Sc2TaPt3 (Immm)

Sc2TaPt3 was modelled from Sc2HfPt3 (Immm; itself a constructed crystal) by replacing Hf by Ta.

How was it computed?
We optimised the atoms and lattice with plane-wave r2SCAN in our DFT code, keeping the symmetry. For comparison we relaxed it with the hybrid HSE06 (our DFT code), PBEsol (our DFT code) and the machine-learned potential SevenNet-l3i5.

Computing times, on virtual CPUs of a shared AMD EPYC server
Method | k-points | One run
r2SCAN (our DFT code) | 10×10×10 | 92 s on 1 CPU
r2SCAN (VASP) | 10×10×10 | not given
PBEsol (our DFT code) | 10×10×10 | 55 s on 1 CPU
r2SCAN+SOC (our DFT code) | 10×10×10 | 2.1 min on 4 CPUs
HSE06 (our DFT code) | 8×8×8 | 38 s on 8 CPUs
HISS (our DFT code) | 8×8×8 | 47 s on 8 CPUs
SevenNet-l3i5 | n/a | under 1 s on 1 CPU
One run is the wall time to compute the 6-atom cell from scratch, at fixed geometry with those k-points, plus any analysis of its bands, orbitals and charges, which differs between methods.

A machine-learned potential finds that this structure, once disturbed, distorts and gains at least 12 meV per atom. HSE06 tends to make a metal's bands too wide and its moments too large, so a GGA is often nearer to measurement. The density of states is a broadened average over interpolated bands, and can be 20% or more from the value at the Fermi level itself.

What does the calculation predict?
Property | r2SCAN | HSE06 | PBEsol | SevenNet-l3i5
Formation energy (eV/atom) | −1.069 | −1.146 | −0.958 | −1.044
Volume per atom (Å³) | 18.19 | 18.18 | 17.86 | 18.55
Bulk modulus (GPa) | n/a | n/a | 169 | 165
Density of states at E_F (states/eV per atom) | 0.46 | 0.32 | 0.53 | n/a
Shear modulus (GPa) | n/a | n/a | 54 | 32
Debye temperature from elasticity (K) | n/a | n/a | 259 | 202
Highest phonon at Γ (cm⁻¹) | 229 | 236 | 229 | 204

It has no band gap in r2SCAN. It has none in HSE06 or HISS either.

What is known of its stability?
At 0 K, r2SCAN finds no imaginary vibration at the zone centre, though SevenNet-l3i5 finds it unstable, with imaginary vibration in a supercell of 24 atoms (down to 37i cm⁻¹).

Where are the atoms?
The crystal is orthorhombic (Immm). Its primitive cell in POSCAR format:
Sc2TaPt3
1.0
-3.4016 0 0
0 4.3108 0
1.7008 -2.1554 -7.4423
Sc Ta Pt
2 1 3
Direct
0.6775 0.6775 0.3551
0.3225 0.3225 0.6449
0.5 0 0
0 0.5 0
0.8636 0.8636 0.7272
0.1364 0.1364 0.2728